Relaxed structures from a DFT study of interstitial H in amorphous Ga-Zn oxide (Ga:Zn = 5:1)

They can include metastable forms and reference structures, such as a clean host or a free molecule. Learned potentials proposed many of the starting structures, and made any amorphous part.

A periodic cell (Ga60HO102Zn12, charge -1), relaxed in HSE06:
175
Lattice="12.78 0 0 0 12.78 0 0 0 12.78" pbc="T T T"
O 12.086 0.147 0.112
Zn 9.265 3.88 0.236
Ga 9.92 8.79 0.236
O 11.911 5.535 0.298
Ga 0.744 6.365 0.295
O 6.783 5.175 0.419
O 1.588 4.693 0.607
O 10.735 10.479 0.61
Ga 7.146 9.244 0.706
O 4.908 2.061 0.806
O 8.168 2.319 0.853
O 10.843 2.703 0.917
O 8.345 7.836 0.872
O 0.669 9.698 0.909
Ga 12.62 3.598 0.974
O 2.24 12.581 1.042
Ga 8.002 12.309 1.446
Zn 4.523 3.972 1.527
Ga 7.855 6.178 1.458
Ga 0.532 0.207 1.574
Zn 4.118 0.315 1.559
Ga 6.536 2.094 1.639
O 9.394 5.254 1.586
Ga 4.439 7.613 1.659
O 11.048 8.275 1.674
O 1.546 7.022 1.759
O 7.788 10.546 1.911
Zn 10.709 6.476 2.063
O 6.055 8.371 2.118
O 3.403 9.097 2.093
Ga 1.589 8.813 2.223
Ga 11.736 10.006 2.22
O 9.442 0.237 2.308
O 6.565 0.368 2.305
O 0.691 1.98 2.284
Ga 9.659 2.101 2.311
O 4.109 6 2.444
Ga 2.289 5.414 2.557
O 12.297 4.363 2.673
O 12.349 11.888 2.684
O 5.991 3.375 2.822
O 3.006 3.728 2.803
O 4.549 11.581 3.124
O 7.131 6.15 3.165
O 3.888 1.358 3.435
Ga 2.191 2.185 3.516
O 8.717 3.277 3.466
O 0.339 9.265 3.467
O 10.364 10.59 3.52
Ga 8.576 10.327 3.574
Ga 10.813 12.467 3.624
O 10.999 1.633 3.667
Ga 12.329 2.856 3.835
Ga 6.756 7.921 3.838
Ga 4.105 9.649 3.79
Ga 7.146 4.441 3.89
O 10.792 6.616 4.048
O 1.343 5.724 4.089
O 8.499 8.564 4.083
Ga 5.995 12.558 4.06
Ga 12.243 5.548 4.258
Ga 3.253 12.286 4.338
O 3.551 7.868 4.44
O 1.709 0.494 4.544
Ga 4.975 2.619 4.454
Zn 4.531 6.081 4.524
O 7.566 11.598 4.513
O 5.764 9.45 4.615
O 2.665 10.508 4.635
O 6.478 1.512 4.822
O 1.146 3.094 4.806
O 5.502 4.404 4.987
Ga 9.563 3.679 5.061
O 11.341 4.006 5.074
Ga 9.931 7.852 5.101
Ga 0.972 9.866 5.09
O 8.165 4.83 5.478
O 6.165 7.15 5.476
O 10.428 12.424 5.501
O 4.644 12.506 5.555
Ga 1.725 4.679 5.711
O 0.141 11.245 5.907
O 3.9 2.539 6.038
O 11.253 8.741 6.006
O 3.224 5.708 6.116
O 0.092 5.868 6.084
Ga 2.782 7.541 6.088
Ga 0.871 0.126 6.183
O 9.174 2.258 6.165
O 1.149 8.381 6.22
Ga 7.707 11.397 6.339
Ga 7.407 1.651 6.439
Ga 5.631 8.891 6.43
Zn 11.007 10.726 6.449
Ga 7.382 6.161 6.501
Ga 10.521 1.065 6.614
H 12.277 5.338 6.622
O 8.882 7.299 6.588
O 9.005 10.16 6.591
O 12.394 1.446 6.778
Ga 4.023 0.903 6.858
Zn 4.966 4.147 6.954
Ga 12.355 7.685 7.119
O 3.971 8.52 7.143
O 6.21 10.575 7.09
O 2.321 0.149 7.339
O 7.5 0.081 7.334
O 6.344 2.696 7.438
O 1.431 4.075 7.467
Ga 8.486 8.78 7.684
O 6.182 5.642 7.812
Ga 0.035 2.878 7.946
O 6.736 8.231 7.934
O 11.701 11.425 8.314
O 10.046 1.042 8.389
O 11.241 3.762 8.411
O 4.61 0.266 8.496
Ga 11.176 5.703 8.474
Ga 5.733 11.557 8.572
O 1.82 10.371 8.68
O 1.99 7.537 8.772
O 12.11 8.607 8.766
Ga 3.184 9.008 8.784
O 4.391 3.698 8.883
Ga 2.862 11.984 8.945
Ga 2.574 3.742 8.957
Ga 5.845 7.02 9.016
Ga 0.065 10.242 9.104
O 1.308 2.389 9.198
Ga 6.215 2.978 9.219
O 9.538 6.391 9.201
Zn 9.717 2.762 9.322
O 9.074 9.376 9.294
O 4.221 10.633 9.259
O 7.967 3.738 9.437
Ga 11.004 12.693 9.412
Zn 10.495 8.175 9.756
O 4.53 8.016 9.884
Ga 1.164 6.553 9.992
Ga 8.305 5.379 10.143
O 12.194 5.888 10.121
O 6.92 11.408 10.059
O 2.139 4.979 10.329
O 12.172 0.889 10.419
O 6.621 6.197 10.524
Ga 8.594 10.636 10.542
O 2.099 12.637 10.505
O 6.254 1.98 10.74
Ga 1.197 1.486 10.798
O 10.128 11.718 10.757
O 12.71 10.374 11.017
O 9.734 2.038 11.178
O 2.783 2.365 11.442
O 9.503 4.999 11.488
Ga 4.442 8.883 11.525
Ga 10.997 6.029 11.55
O 10.697 7.832 11.628
Zn 7.934 1.55 11.657
Zn 4.587 1.683 11.679
O 1.133 7.457 11.667
O 2.854 9.797 11.698
Ga 6.113 11.651 11.742
Ga 2.597 4.103 11.912
Ga 11.352 1.69 12.012
Ga 1.101 9.306 11.98
Ga 11.48 11.4 12.049
O 0.151 2.706 12.113
Ga 5.575 5.822 12.059
O 8.46 9.728 12.098
Zn 2.788 11.775 12.114
O 4.609 12.507 12.217
O 5.78 9.895 12.333
O 4.271 4.602 12.412
O 7.583 12.526 12.461
O 4.654 7.381 12.608

A periodic cell (Ga60HO102Zn12, charge -1), relaxed in r2SCAN:
175
Lattice="12.78 0 0 0 12.78 0 0 0 12.78" pbc="T T T"
Zn 9.615 3.731 0.022
Ga 9.925 8.728 0.206
O 1.685 4.417 0.503
O 6.76 5.123 0.477
O 11.899 5.56 0.482
Ga 0.88 6.073 0.541
O 10.806 10.395 0.524
O 5.169 2.234 0.686
O 8.309 7.744 0.704
Ga 7.186 9.257 0.67
O 8.372 2.354 0.75
O 11.091 2.622 0.83
O 0.696 9.374 0.769
O 2.349 12.486 0.846
Ga 0.189 3.236 0.964
Zn 4.133 0.524 1.312
Zn 4.857 4.169 1.316
Ga 8.138 12.302 1.343
Ga 0.617 12.77 1.31
Ga 7.89 6.154 1.438
Ga 6.768 2.242 1.624
Ga 4.613 7.464 1.645
O 9.455 5.161 1.671
O 10.854 8.225 1.779
O 0.882 1.751 1.939
O 7.86 10.558 1.857
O 9.653 0.129 2.148
O 6.111 8.428 2.124
Ga 11.723 9.919 2.139
Ga 9.905 1.964 2.176
O 1.196 6.678 2.248
Ga 1.446 8.537 2.169
O 6.894 0.537 2.294
O 4.42 5.805 2.325
Zn 10.911 6.406 2.292
H 9.277 4.458 2.4
O 3.291 8.553 2.396
O 12.41 11.77 2.49
O 12.669 4.098 2.716
O 4.63 12.009 2.741
O 6.145 3.474 2.861
O 3.773 2.07 2.989
O 9.001 3.254 3.222
O 7.271 6.27 3.18
Ga 2.054 1.729 3.375
O 0.25 9.185 3.393
Ga 8.614 10.377 3.532
O 10.41 10.546 3.485
O 11.173 1.502 3.574
Ga 10.951 12.369 3.579
Ga 0.886 5.471 3.667
Ga 6.707 7.983 3.884
Ga 6.026 12.658 3.856
Ga 6.811 4.743 4.024
Ga 12.228 2.876 4.064
Ga 3.388 11.775 4.057
O 1.915 0.047 4.153
O 2.375 4.47 4.196
Zn 3.914 5.633 4.155
O 8.423 8.673 4.169
Ga 3.66 8.763 4.213
Ga 4.867 2.694 4.338
O 10.623 6.444 4.263
O 7.439 11.54 4.439
O 2.615 10.199 4.583
O 5.353 9.237 4.654
O 6.301 1.558 4.803
O 1 2.23 4.842
Ga 9.341 3.562 4.982
O 5.247 4.454 5.024
O 3.135 7.174 4.993
Ga 0.775 9.94 4.977
Ga 9.915 7.909 5.103
O 11.119 3.828 5.231
O 4.624 12.389 5.3
Ga 11.985 5.512 5.361
O 10.241 12.399 5.391
O 8.01 4.764 5.466
O 12.749 11.459 5.525
O 6.261 7.17 5.551
Ga 0.822 0.302 5.819
O 3.633 2.399 5.804
Ga 2.183 3.705 5.887
O 11.232 8.895 5.938
O 8.971 2.145 6.096
O 1.083 8.573 6.174
Ga 7.514 11.345 6.26
Ga 7.207 1.618 6.44
Zn 10.954 10.809 6.419
Ga 5.541 8.763 6.534
Ga 3.889 0.737 6.553
Ga 10.374 0.992 6.56
O 0.569 4.115 6.645
Ga 7.494 6.229 6.558
O 8.922 7.387 6.64
O 8.921 10.281 6.647
Ga 2.446 7.355 6.709
O 12.219 1.317 6.794
O 11.516 6.269 6.982
O 6.013 10.527 7.011
O 2.178 0.225 7.08
Zn 5.112 4.351 7.099
Ga 12.418 7.902 7.113
O 3.188 4.737 7.157
O 7.19 0.014 7.308
O 6.275 2.778 7.432
O 3.879 8.377 7.37
Ga 8.483 8.867 7.704
Ga 12.725 2.846 7.793
O 6.354 5.697 7.904
O 1.27 6.743 7.946
O 6.742 8.317 8.009
O 4.488 0.269 8.238
O 11.809 11.306 8.224
O 9.881 0.86 8.34
O 1.893 10.508 8.369
O 11.168 3.618 8.493
Ga 5.761 11.666 8.489
Ga 11.18 5.444 8.592
Ga 2.819 12.111 8.747
O 12.059 8.599 8.755
O 1.49 2.696 8.877
Ga 2.894 4.004 8.862
Ga 3.276 9.241 8.968
O 9.624 6.346 9.117
Ga 5.961 7.079 9.109
Ga 0.232 10.154 9.09
Ga 11.117 12.63 9.243
Zn 9.688 2.587 9.287
Ga 6.331 3.021 9.26
O 4.688 3.861 9.28
O 9.088 9.358 9.329
O 4.259 10.797 9.375
O 8.076 3.74 9.47
Zn 10.483 8.137 9.755
Ga 1.242 6.688 9.864
O 4.632 8.058 9.946
O 1.851 8.466 9.939
O 12.24 1.069 10.037
O 6.969 11.44 9.976
O 12.245 5.936 10.06
O 2.285 5.155 10.193
Ga 8.455 5.384 10.168
O 2.102 12.75 10.315
Ga 1.323 1.667 10.5
Ga 8.644 10.687 10.532
O 6.424 1.823 10.634
O 6.835 6.286 10.569
O 10.242 11.711 10.665
O 0.107 10.31 10.968
O 9.841 2.099 11.19
O 2.92 2.463 11.212
Zn 4.712 1.829 11.549
Zn 8.041 1.521 11.636
O 9.635 5.145 11.563
Ga 11.229 6.101 11.646
O 10.809 7.872 11.609
Ga 4.546 8.945 11.579
Ga 6.148 11.736 11.65
Ga 2.692 4.193 11.743
Ga 11.527 1.603 11.782
Ga 1.315 9.037 11.795
O 0.291 2.621 11.899
O 1.227 7.128 11.903
O 3.011 9.842 11.934
Ga 11.578 11.227 11.919
Zn 2.862 11.809 11.881
Ga 5.698 5.865 11.979
O 8.52 9.73 12.072
O 4.661 12.654 12.076
O 4.364 4.682 12.241
O 5.863 10.003 12.333
O 7.698 12.494 12.365
O 12.201 0.039 12.616
O 4.849 7.422 12.607

A periodic cell (Ga60HO102Zn12, charge -1), relaxed in HSE06:
175
Lattice="12.78 0 0 0 12.78 0 0 0 12.78" pbc="T T T"
Zn 9.631 3.735 0.027
Ga 9.919 8.734 0.202
O 1.658 4.415 0.483
O 6.749 5.142 0.482
O 11.879 5.592 0.48
Ga 0.862 6.071 0.536
O 10.819 10.387 0.511
O 5.181 2.241 0.695
O 8.299 7.754 0.708
Ga 7.184 9.267 0.68
O 8.372 2.362 0.751
O 11.101 2.622 0.828
O 0.71 9.357 0.754
O 2.348 12.477 0.846
Ga 0.205 3.206 0.969
Zn 4.135 0.522 1.311
Zn 4.871 4.18 1.321
Ga 0.619 12.758 1.307
Ga 7.879 6.166 1.441
Ga 8.136 12.31 1.352
Ga 6.775 2.247 1.635
Ga 4.618 7.463 1.647
O 9.438 5.17 1.675
O 10.837 8.241 1.778
O 0.897 1.732 1.937
O 7.858 10.567 1.863
O 9.652 0.14 2.146
O 6.105 8.436 2.132
Ga 11.71 9.926 2.139
Ga 9.915 1.97 2.171
O 1.186 6.671 2.244
Ga 1.44 8.527 2.159
O 6.902 0.546 2.306
O 4.431 5.814 2.344
Zn 10.894 6.423 2.288
H 9.269 4.466 2.393
O 3.283 8.535 2.395
O 12.404 11.77 2.488
O 12.687 4.074 2.714
O 4.636 12.022 2.75
O 6.154 3.475 2.872
O 3.766 2.078 2.994
O 9.015 3.254 3.211
O 7.261 6.278 3.18
Ga 2.054 1.721 3.382
O 0.253 9.197 3.376
Ga 8.61 10.38 3.535
O 10.4 10.561 3.476
O 11.18 1.505 3.565
Ga 10.946 12.378 3.571
Ga 0.882 5.455 3.659
Ga 6.705 7.989 3.887
Ga 6.03 12.661 3.861
Ga 6.79 4.758 4.027
Ga 12.227 2.876 4.075
Ga 3.396 11.777 4.059
O 1.928 0.046 4.164
O 2.368 4.476 4.214
Zn 3.901 5.638 4.169
O 8.418 8.681 4.176
Ga 3.661 8.765 4.201
Ga 4.862 2.691 4.342
O 10.615 6.46 4.262
O 7.437 11.54 4.445
O 2.617 10.2 4.558
O 5.347 9.23 4.66
O 6.29 1.554 4.812
O 0.994 2.216 4.837
Ga 9.328 3.557 4.971
O 5.238 4.449 5.026
O 3.138 7.192 5.004
Ga 0.781 9.957 4.954
Ga 9.902 7.91 5.112
O 11.104 3.833 5.218
Ga 11.965 5.518 5.346
O 4.627 12.379 5.303
O 10.255 12.408 5.388
O 8.003 4.768 5.454
O 6.26 7.175 5.548
O 12.759 11.462 5.523
Ga 0.823 0.303 5.823
O 3.625 2.377 5.793
Ga 2.186 3.697 5.896
O 11.215 8.893 5.941
O 8.967 2.14 6.082
O 1.063 8.597 6.162
Ga 7.509 11.344 6.263
Ga 7.206 1.616 6.441
Zn 10.956 10.811 6.412
Ga 3.883 0.723 6.548
Ga 5.533 8.765 6.535
Ga 10.376 0.998 6.556
O 0.567 4.097 6.633
Ga 7.485 6.23 6.552
O 8.91 7.386 6.643
Ga 2.432 7.412 6.701
O 8.912 10.283 6.652
O 12.219 1.322 6.792
O 11.527 6.27 6.977
O 6.022 10.521 7.022
O 2.178 0.213 7.081
Zn 5.115 4.339 7.114
Ga 12.41 7.91 7.104
O 3.191 4.674 7.182
O 7.189 0.013 7.303
O 6.288 2.774 7.443
O 3.873 8.399 7.375
Ga 8.47 8.87 7.7
Ga 12.731 2.845 7.792
O 6.349 5.705 7.898
O 1.278 6.76 7.929
O 6.737 8.309 7.999
O 4.486 0.254 8.227
O 11.804 11.312 8.224
O 9.889 0.869 8.335
O 1.892 10.506 8.393
O 11.185 3.625 8.499
Ga 5.759 11.66 8.493
Ga 11.188 5.447 8.586
O 12.061 8.608 8.745
Ga 2.821 12.108 8.749
O 1.486 2.685 8.883
Ga 2.909 3.968 8.887
Ga 3.279 9.244 8.982
O 9.633 6.337 9.118
Ga 5.97 7.079 9.111
Ga 0.223 10.164 9.086
Ga 11.109 12.63 9.242
Zn 9.707 2.594 9.296
Ga 6.346 3.019 9.267
O 4.705 3.854 9.299
O 9.071 9.347 9.328
O 4.259 10.798 9.374
O 8.085 3.742 9.472
Zn 10.484 8.138 9.743
Ga 1.25 6.678 9.849
O 4.652 8.063 9.949
O 1.871 8.444 9.943
O 12.241 1.047 10.046
O 6.968 11.44 9.984
O 12.246 5.949 10.053
O 2.282 5.144 10.187
Ga 8.462 5.382 10.167
O 2.117 12.755 10.316
Ga 1.329 1.661 10.502
Ga 8.641 10.676 10.53
O 6.435 1.828 10.639
O 6.833 6.271 10.565
O 10.244 11.692 10.655
O 0.11 10.3 10.961
O 9.854 2.088 11.195
O 2.93 2.48 11.192
Zn 8.049 1.519 11.648
Zn 4.723 1.835 11.557
O 9.644 5.138 11.554
Ga 11.225 6.111 11.636
O 10.782 7.872 11.601
Ga 4.555 8.943 11.582
Ga 2.69 4.199 11.743
Ga 6.154 11.738 11.658
Ga 11.535 1.587 11.782
Ga 1.323 9.023 11.785
O 0.305 2.587 11.908
O 1.222 7.117 11.898
O 3.016 9.834 11.914
Ga 11.584 11.219 11.909
Zn 2.874 11.804 11.884
Ga 5.694 5.87 11.977
O 8.516 9.74 12.079
O 4.671 12.657 12.082
O 4.349 4.706 12.256
O 5.867 10.005 12.335
O 7.694 12.497 12.38
O 12.198 0.024 12.62
O 4.859 7.428 12.613

A periodic cell (Ga60O102Zn12), relaxed in r2SCAN:
174
Lattice="12.78 0 0 0 12.78 0 0 0 12.78" pbc="T T T"
Zn 9.466 3.96 0.338
O 11.97 5.304 0.304
Ga 9.936 8.706 0.261
Ga 0.73 6.245 0.425
O 1.798 4.616 0.617
O 6.709 5.264 0.573
O 10.797 10.388 0.565
O 5.029 2.221 0.686
Ga 7.173 9.252 0.686
O 8.257 2.412 0.805
O 8.322 7.798 0.799
O 0.71 9.474 0.773
O 10.952 2.697 0.9
Ga 12.758 3.452 0.912
O 2.251 12.628 0.882
Ga 0.51 0.113 1.337
Zn 4.951 4.234 1.262
Zn 4.085 0.491 1.399
Ga 8.057 12.273 1.381
Ga 6.621 2.161 1.61
Ga 7.943 6.196 1.557
O 9.516 5.312 1.742
Ga 4.533 7.466 1.67
O 10.959 8.201 1.797
O 7.809 10.53 1.903
O 0.716 1.854 2.076
O 1.204 6.783 2.105
O 9.522 0.193 2.204
Ga 9.694 2.052 2.225
O 6.094 8.304 2.157
Ga 1.478 8.644 2.164
Ga 11.716 9.957 2.189
O 6.735 0.463 2.278
O 4.008 5.771 2.257
Zn 10.881 6.43 2.454
O 3.303 8.622 2.455
O 12.345 11.858 2.526
Ga 1.979 5.138 2.561
O 0.134 4.304 2.667
O 6.007 3.448 2.803
O 4.507 11.952 2.861
O 3.749 1.941 3.086
O 7.146 6.147 3.236
Ga 2.02 1.642 3.42
O 8.64 3.172 3.412
O 0.282 9.263 3.395
O 10.371 10.579 3.485
Ga 10.855 12.446 3.54
O 11.036 1.638 3.571
Ga 8.59 10.309 3.569
Ga 12.338 2.899 3.79
Ga 7.145 4.445 3.929
Ga 6.736 7.901 3.93
Ga 5.956 12.615 3.909
O 2.663 4.566 4.128
O 8.514 8.553 4.143
Ga 3.308 11.778 4.23
O 1.802 0.047 4.338
Zn 4.314 5.687 4.287
Ga 3.716 8.786 4.275
Ga 4.876 2.697 4.355
O 11.044 6.536 4.413
O 7.421 11.515 4.458
O 5.431 9.237 4.681
O 2.625 10.16 4.74
O 6.306 1.53 4.808
O 1.074 2.478 4.769
Ga 9.404 3.452 5.038
O 11.172 3.8 5.025
O 3.342 7.144 5.006
O 5.495 4.38 5.05
Ga 0.783 9.759 5.081
Ga 10.026 7.917 5.205
O 10.377 12.402 5.4
O 4.565 12.466 5.404
O 8.197 4.786 5.508
Ga 11.879 5.367 5.606
O 6.279 7.154 5.609
Ga 2.171 3.798 5.725
O 0.066 11.26 5.776
O 3.655 2.538 5.902
Ga 0.82 0.114 6.027
O 1.132 8.222 6.041
O 11.333 8.907 6.032
O 9.009 2.091 6.175
Ga 7.492 11.297 6.279
Ga 7.223 1.57 6.447
O 0.516 4.363 6.46
Zn 10.97 10.797 6.488
Ga 10.44 0.966 6.593
Ga 7.526 6.177 6.558
Ga 5.554 8.74 6.565
O 8.926 10.236 6.605
Ga 3.905 0.864 6.665
O 12.296 1.379 6.735
Ga 2.571 7.065 6.735
O 8.954 7.37 6.66
O 3.109 4.995 7.034
O 5.978 10.525 7.035
Zn 5.122 4.34 7.068
O 11.48 6.308 7.102
O 2.202 0.318 7.211
Ga 12.537 7.859 7.216
O 7.221 12.755 7.331
O 6.26 2.715 7.424
O 3.893 8.289 7.398
Ga 12.715 2.972 7.659
Ga 8.515 8.848 7.729
O 6.367 5.7 7.923
O 1.274 6.745 8.041
O 6.771 8.343 8.044
O 4.525 0.317 8.319
O 11.115 3.647 8.342
O 1.891 10.549 8.339
O 11.814 11.383 8.29
O 9.932 0.865 8.352
Ga 5.769 11.679 8.508
Ga 11.099 5.453 8.672
O 1.426 2.894 8.786
Ga 2.821 4.203 8.797
O 12.107 8.625 8.82
Ga 2.849 12.129 8.808
Ga 3.275 9.247 8.923
O 4.601 3.872 9.072
Ga 5.958 7.102 9.109
Ga 0.244 10.221 9.112
Ga 6.267 3.009 9.238
O 9.578 6.371 9.199
Zn 9.65 2.592 9.264
O 9.149 9.407 9.324
Ga 11.121 12.681 9.342
O 8.027 3.731 9.41
O 4.248 10.803 9.374
Zn 10.512 8.18 9.827
Ga 1.191 6.784 9.915
O 4.64 8.084 9.967
O 1.874 8.559 9.956
O 6.955 11.446 10.012
O 12.249 1.169 10.08
O 12.212 5.901 10.083
O 2.293 5.263 10.241
Ga 8.382 5.35 10.167
O 2.096 0.06 10.331
Ga 1.278 1.764 10.461
O 6.82 6.316 10.584
Ga 8.635 10.693 10.555
O 6.349 1.908 10.682
O 10.221 11.736 10.712
O 0.089 10.411 10.99
O 9.79 2.011 11.125
O 2.845 2.553 11.195
O 9.561 5.008 11.539
Zn 4.62 1.812 11.563
Ga 11.109 5.991 11.605
Ga 4.508 8.991 11.582
Zn 8.003 1.574 11.662
O 10.773 7.781 11.672
Ga 6.12 11.744 11.68
Ga 11.454 1.698 11.82
Ga 2.745 4.28 11.762
O 1.102 7.27 11.826
Ga 1.312 9.172 11.794
Zn 2.794 11.898 11.935
O 0.229 2.734 11.962
Ga 5.706 5.971 12.008
O 3.008 9.934 11.979
Ga 11.537 11.278 11.977
O 8.526 9.728 12.089
O 4.623 12.65 12.112
O 4.461 4.665 12.162
O 5.851 10.002 12.366
O 7.647 12.533 12.406
O 4.724 7.447 12.626
O 12.107 0.122 12.653
